Relaxed crystal structures

KAlF3 (Fm-3m), relaxed in r2SCAN:
{"group": "Fm-3m", "cell": {"a": 8.524}, "sites": [["K", "8c", 0.25, 0.25, 0.25], ["Al", "4b", 0.5, 0.5, 0.5], ["Al", "4a", 0, 0, 0], ["F", "24e", 0.2127, 0, 0]]}

KMgAlF6 (P4mm), relaxed in r2SCAN:
{"group": "P4mm", "cell": {"a": 3.718, "c": 8.552}, "sites": [["K", "1b", 0.5, 0.5, 0.28], ["Al", "1a", 0, 0, -0.0119], ["Mg", "1a", 0, 0, 0.5609], ["F", "2c", 0.5, 0, -0.0057], ["F", "2c", 0.5, 0, 0.5011], ["F", "1a", 0, 0, 0.1953], ["F", "1a", 0, 0, 0.7846]]}

KMgScF6 (P4mm), relaxed in r2SCAN:
{"group": "P4mm", "cell": {"a": 4.026, "c": 8.103}, "sites": [["K", "1b", 0.5, 0.5, 0.29], ["Sc", "1a", 0, 0, -0.0049], ["Mg", "1a", 0, 0, 0.5156], ["F", "2c", 0.5, 0, 0.0185], ["F", "2c", 0.5, 0, 0.4925], ["F", "1a", 0, 0, 0.2474], ["F", "1a", 0, 0, 0.7579]]}

CsKAlF5 (Pmmm), relaxed in r2SCAN:
{"group": "Pmmm", "cell": {"a": 6.648, "b": 5.848, "c": 3.761}, "sites": [["Cs", "1d", 0.5, 0, 0.5], ["K", "1g", 0, 0.5, 0.5], ["Al", "1a", 0, 0, 0], ["F", "1c", 0, 0, 0.5], ["F", "4y", 0.1889, 0.2178, 0]]}

K3Al2F9 (R3m), relaxed in r2SCAN:
{"group": "R3m", "cell": {"a": 5.716, "c": 21.088}, "sites": [["K", "3a", 0, 0, 0], ["K", "3a", 0, 0, 0.2455], ["K", "3a", 0, 0, 0.793], ["Al", "3a", 0, 0, 0.4038], ["Al", "3a", 0, 0, 0.531], ["F", "9b", 0.1508, 0.8492, 0.3623], ["F", "9b", 0.8618, 0.1382, 0.4667], ["F", "9b", 0.1558, 0.8442, 0.5682]]}

CsKLiAlF6 (F-43m), relaxed in r2SCAN:
{"group": "F-43m", "cell": {"a": 8.203}, "sites": [["Cs", "4c", 0.25, 0.25, 0.25], ["K", "4d", 0.75, 0.75, 0.75], ["Li", "4b", 0.5, 0.5, 0.5], ["Al", "4a", 0, 0, 0], ["F", "24f", 0.224, 0, 0]]}
